Relaxed structures: P4mm PbTiO3(100) on F-43m CdS(110)

3 cells of PbTiO3(100) on 2 of CdS(110), with [001] along [1-10]; the film is strained by +0.3% and +0.3% in the plane and +0.0% along its normal. The learned potential PET-MAD placed the film on the substrate, for up to three pairs of terminations. DFT then relaxed up to 6 Å on each side of the interface, with the rest of the substrate held and the rest of the film rigid, and the same atoms of each slab alone.

The interface (22 Cd, 45 O, 15 Pb, 22 S and 15 Ti atoms), relaxed in r2SCAN+rVV10:
119
Lattice="4.1451 0 0 0 11.7241 0 0 0 53.76" pbc="T T F"
S 2.08 1.59 6.687
S 2.08 7.452 6.687
Cd 0.007 0.443 7.336
Cd 0.007 6.305 7.336
Cd 2.078 2.964 8.784
Cd 2.078 8.827 8.784
S 0.005 4.418 8.953
S 0.005 10.28 8.953
S 2.076 1.511 10.925
S 2.076 7.373 10.925
Cd 0.003 0.048 11.019
Cd 0.003 5.91 11.019
Cd 2.072 2.931 13.029
S 0 4.396 13.029
Cd 2.072 8.793 13.029
S 0 10.258 13.029
Cd 0 0 15.102
S 2.072 1.466 15.102
Cd 0 5.862 15.102
S 2.072 7.327 15.102
Cd 2.072 2.931 17.174
S 0 4.396 17.174
Cd 2.072 8.793 17.174
S 0 10.258 17.174
Cd 0 0 19.247
S 2.072 1.466 19.247
Cd 0 5.862 19.247
S 2.072 7.327 19.247
Cd 2.072 2.931 21.319
S 0 4.396 21.319
Cd 2.072 8.793 21.319
S 0 10.258 21.319
S 2.056 1.288 23.249
Cd 0 5.965 23.36
S 2.072 7.421 23.424
Cd 4.128 11.575 23.481
Cd 2.054 2.961 25.079
S 4.129 4.322 25.279
Cd 2.061 8.801 25.597
S 4.133 10.29 25.686
S 1.998 6.835 27.169
S 2.132 1.801 27.301
Cd 0.05 0.388 27.529
Cd 4.02 5.383 27.59
O 2.325 4.716 29.397
O 0.193 10.779 29.431
Ti 1.983 2.866 29.627
Ti 1.934 6.93 29.613
O 0.219 2.821 29.666
O 0.157 6.72 29.688
O 2.212 8.745 29.668
Ti 1.964 10.697 29.846
O 2.272 0.813 29.893
Pb 3.888 4.842 31.421
Pb 3.96 1.023 31.528
O 2.271 6.699 31.548
O 2.295 2.888 31.562
Pb 3.875 8.636 31.627
O 2.193 10.543 31.63
O 2.259 0.871 33.509
O 0.189 2.832 33.517
Ti 1.96 2.882 33.518
O 2.269 4.79 33.547
O 0.176 6.747 33.493
Ti 1.953 6.739 33.528
O 2.28 8.666 33.527
O 0.166 10.623 33.558
Ti 1.934 10.693 33.573
Pb 3.865 0.958 35.465
O 2.278 2.795 35.468
Pb 3.865 4.866 35.465
O 2.278 6.704 35.468
Pb 3.865 8.774 35.465
O 2.278 10.611 35.468
O 2.268 0.856 37.414
O 0.178 2.771 37.417
Ti 1.948 2.883 37.414
O 2.268 4.764 37.414
O 0.178 6.679 37.417
Ti 1.948 6.791 37.414
O 2.268 8.672 37.414
O 0.178 10.587 37.417
Ti 1.948 10.699 37.414
Pb 3.865 0.958 39.362
O 2.278 2.795 39.364
Pb 3.865 4.866 39.362
O 2.278 6.704 39.364
Pb 3.865 8.774 39.362
O 2.278 10.611 39.364
O 2.268 0.856 41.311
O 0.178 2.771 41.313
Ti 1.948 2.883 41.31
O 2.268 4.764 41.311
O 0.178 6.679 41.313
Ti 1.948 6.791 41.31
O 2.268 8.672 41.311
O 0.178 10.587 41.313
Ti 1.948 10.699 41.31
Pb 3.848 0.919 43.216
O 2.288 2.807 43.24
Pb 3.848 4.827 43.216
O 2.288 6.715 43.24
Pb 3.848 8.735 43.216
O 2.288 10.623 43.24
O 2.301 0.866 45.207
O 0.164 2.808 45.232
Ti 1.937 2.828 45.24
O 2.301 4.774 45.207
O 0.164 6.716 45.232
Ti 1.937 6.736 45.24
O 2.301 8.682 45.207
O 0.164 10.624 45.232
Ti 1.937 10.644 45.24
Pb 3.687 0.887 47.07
O 2.313 2.824 47.085
Pb 3.687 4.795 47.07
O 2.313 6.732 47.085
Pb 3.687 8.703 47.07
O 2.313 10.64 47.085

The strained slab of P4mm PbTiO3(100) alone (45 O, 15 Pb and 15 Ti atoms), relaxed in r2SCAN+rVV10:
75
Lattice="4.1451 0 0 0 11.7241 0 0 0 30.72" pbc="T T F"
O 2.253 0.872 6.622
O 2.253 4.78 6.623
O 2.253 8.688 6.624
O 0.206 2.829 6.723
O 0.205 6.736 6.722
O 0.206 10.644 6.722
Ti 1.971 2.841 6.796
Ti 1.971 6.749 6.796
Ti 1.972 10.66 6.796
Pb 3.95 8.71 8.447
Pb 3.948 0.893 8.458
Pb 3.949 4.801 8.452
O 2.249 2.823 8.599
O 2.249 6.731 8.599
O 2.249 10.642 8.599
O 2.268 0.871 10.553
O 0.185 2.826 10.556
Ti 1.951 2.865 10.586
O 2.267 4.779 10.554
O 0.185 6.734 10.557
Ti 1.951 6.773 10.585
O 2.266 8.688 10.555
O 0.185 10.643 10.557
Ti 1.951 10.679 10.585
Pb 3.871 0.961 12.491
O 2.283 2.798 12.494
Pb 3.871 4.869 12.491
O 2.283 6.707 12.494
Pb 3.871 8.777 12.491
O 2.283 10.614 12.494
O 2.274 0.859 14.441
O 0.184 2.774 14.443
Ti 1.954 2.886 14.44
O 2.274 4.767 14.441
O 0.184 6.682 14.443
Ti 1.954 6.794 14.44
O 2.274 8.675 14.441
O 0.184 10.59 14.443
Ti 1.954 10.702 14.44
Pb 3.871 0.961 16.388
O 2.283 2.798 16.39
Pb 3.871 4.869 16.388
O 2.283 6.707 16.39
Pb 3.871 8.777 16.388
O 2.283 10.614 16.39
O 2.274 0.859 18.337
O 0.184 2.774 18.339
Ti 1.954 2.886 18.337
O 2.274 4.767 18.337
O 0.184 6.682 18.339
Ti 1.954 6.794 18.337
O 2.274 8.675 18.337
O 0.184 10.59 18.339
Ti 1.954 10.702 18.337
Pb 3.854 0.922 20.242
Pb 3.854 4.83 20.242
Pb 3.854 8.738 20.242
O 2.293 2.81 20.267
O 2.293 6.718 20.267
O 2.293 10.626 20.267
O 2.307 0.869 22.233
O 2.307 4.777 22.233
O 2.307 8.685 22.233
O 0.169 2.811 22.258
Ti 1.942 2.831 22.266
O 0.169 6.719 22.258
Ti 1.942 6.739 22.266
O 0.169 10.627 22.258
Ti 1.942 10.647 22.266
Pb 3.693 0.89 24.096
O 2.318 2.827 24.111
Pb 3.693 4.798 24.096
O 2.318 6.735 24.111
Pb 3.693 8.706 24.096
O 2.318 10.643 24.111

The interface (22 Cd, 45 O, 15 Pb, 22 S and 15 Ti atoms), relaxed in r2SCAN+rVV10:
119
Lattice="4.1451 0 0 0 11.7241 0 0 0 56" pbc="T T F"
S 2.08 1.59 7.507
S 2.08 7.452 7.507
Cd 0.007 0.443 8.156
Cd 0.007 6.305 8.156
Cd 2.078 2.964 9.604
Cd 2.078 8.827 9.604
S 0.005 4.418 9.773
S 0.005 10.28 9.773
S 2.076 1.511 11.745
S 2.076 7.373 11.745
Cd 0.003 0.048 11.839
Cd 0.003 5.91 11.839
Cd 2.072 2.931 13.849
S 0 4.396 13.849
Cd 2.072 8.793 13.849
S 0 10.258 13.849
Cd 0 0 15.922
S 2.072 1.466 15.922
Cd 0 5.862 15.922
S 2.072 7.327 15.922
Cd 2.072 2.931 17.994
S 0 4.396 17.994
Cd 2.072 8.793 17.994
S 0 10.258 17.994
Cd 0 0 20.067
S 2.072 1.466 20.067
Cd 0 5.862 20.067
S 2.072 7.327 20.067
Cd 2.072 2.931 22.139
S 0 4.396 22.139
Cd 2.072 8.793 22.139
S 0 10.258 22.139
Cd 0.003 0.063 24.137
S 2.083 7.26 24.138
S 2.076 1.528 24.246
Cd 0.011 5.804 24.285
S 0.021 10.21 26.14
Cd 2.095 8.738 26.182
Cd 2.086 3.08 26.289
S 0.012 4.498 26.475
Cd 0.04 0.367 27.73
S 2.07 7.362 28.233
S 2.116 1.541 28.318
Cd 4.134 6.025 28.641
O 0.323 5.689 30.848
O 0.356 1.825 31.049
Pb 1.789 3.725 30.997
O 0.378 9.71 31.041
Pb 1.958 7.946 31.088
Pb 1.835 11.713 31.091
O 2.377 5.727 32.802
Ti 0.004 5.79 32.77
Ti 0.001 1.888 32.9
O 2.355 1.872 32.871
O 0.364 3.823 32.862
O 0.309 7.708 32.872
Ti 0.019 9.719 32.892
O 2.37 9.702 32.921
O 0.34 11.647 32.956
O 0.333 5.755 34.817
O 0.35 1.871 34.858
Pb 1.911 3.908 34.856
Pb 1.9 7.748 34.861
O 0.361 9.651 34.861
Pb 1.929 11.686 34.898
O 2.385 1.815 36.78
Ti 0.01 1.926 36.777
O 0.33 3.808 36.778
O 2.385 5.723 36.78
Ti 0.01 5.834 36.777
O 0.33 7.716 36.778
O 2.385 9.631 36.78
Ti 0.01 9.742 36.777
O 0.33 11.624 36.778
Pb 1.927 0.002 38.725
O 0.339 1.839 38.728
Pb 1.927 3.91 38.725
O 0.339 5.747 38.728
Pb 1.927 7.818 38.725
O 0.339 9.655 38.728
O 2.385 1.815 40.677
Ti 0.01 1.926 40.674
O 0.33 3.808 40.674
O 2.385 5.723 40.677
Ti 0.01 5.834 40.674
O 0.33 7.716 40.674
O 2.385 9.631 40.677
Ti 0.01 9.742 40.674
O 0.33 11.624 40.674
Pb 1.927 0.002 42.622
O 0.339 1.839 42.624
Pb 1.927 3.91 42.622
O 0.339 5.747 42.624
Pb 1.927 7.818 42.622
O 0.339 9.655 42.624
Ti 0.007 1.905 44.533
Ti 0.007 5.813 44.533
Ti 0.007 9.721 44.533
O 2.39 1.863 44.555
O 0.33 3.819 44.555
O 2.39 5.771 44.555
O 0.33 7.727 44.555
O 2.39 9.679 44.555
O 0.33 11.635 44.555
O 0.303 1.862 46.514
O 0.303 5.77 46.514
O 0.303 9.678 46.514
Pb 1.999 3.845 46.661
Pb 1.999 7.753 46.661
Pb 1.999 11.661 46.661
Ti 0.021 1.885 48.32
Ti 0.021 5.793 48.32
Ti 0.021 9.701 48.32
O 2.4 1.868 48.4
O 2.4 5.776 48.4
O 2.4 9.684 48.4
O 0.297 3.818 48.505
O 0.297 7.726 48.505
O 0.297 11.634 48.505

The strained slab of P4mm PbTiO3(100) alone (45 O, 15 Pb and 15 Ti atoms), relaxed in r2SCAN+rVV10:
75
Lattice="4.1451 0 0 0 11.7241 0 0 0 30.72" pbc="T T F"
O 0.373 1.882 6.611
Pb 1.757 3.856 6.629
O 0.373 5.791 6.611
Pb 1.757 7.764 6.629
O 0.373 9.698 6.611
Pb 1.757 11.672 6.629
Ti 0.011 1.892 8.456
O 2.374 1.871 8.462
O 0.371 3.837 8.491
Ti 0.011 5.8 8.455
O 2.374 5.779 8.462
O 0.371 7.745 8.492
Ti 0.011 9.708 8.455
O 2.374 9.687 8.462
O 0.371 11.653 8.492
O 0.356 1.869 10.453
Pb 1.923 3.887 10.478
O 0.356 5.778 10.453
Pb 1.923 7.795 10.478
O 0.357 9.685 10.453
Pb 1.923 11.703 10.478
O 2.394 1.832 12.385
Ti 0.019 1.943 12.383
O 0.34 3.825 12.383
O 2.394 5.74 12.385
Ti 0.019 5.851 12.383
O 0.34 7.733 12.383
O 2.394 9.648 12.385
Ti 0.019 9.759 12.383
O 0.34 11.641 12.383
Pb 1.937 0.019 14.33
O 0.349 1.856 14.333
Pb 1.937 3.927 14.33
O 0.349 5.764 14.333
Pb 1.937 7.835 14.33
O 0.349 9.672 14.333
O 2.394 1.832 16.282
Ti 0.019 1.943 16.279
O 0.34 3.825 16.28
O 2.394 5.74 16.282
Ti 0.019 5.851 16.279
O 0.34 7.733 16.28
O 2.394 9.648 16.282
Ti 0.019 9.759 16.279
O 0.34 11.641 16.28
Pb 1.937 0.019 18.227
O 0.349 1.856 18.229
Pb 1.937 3.927 18.227
O 0.349 5.764 18.229
Pb 1.937 7.835 18.227
O 0.349 9.672 18.229
Ti 0.017 1.922 20.139
Ti 0.017 5.83 20.139
Ti 0.017 9.738 20.139
O 2.399 1.88 20.16
O 0.339 3.836 20.16
O 2.399 5.788 20.16
O 0.339 7.744 20.16
O 2.399 9.696 20.16
O 0.339 11.652 20.16
O 0.313 1.879 22.119
O 0.313 5.787 22.119
O 0.313 9.695 22.119
Pb 2.009 3.862 22.267
Pb 2.009 7.77 22.267
Pb 2.009 11.678 22.267
Ti 0.03 1.902 23.925
Ti 0.03 5.811 23.925
Ti 0.03 9.719 23.925
O 2.409 1.885 24.005
O 2.409 5.793 24.005
O 2.409 9.701 24.005
O 0.306 3.835 24.11
O 0.306 7.743 24.11
O 0.306 11.651 24.11
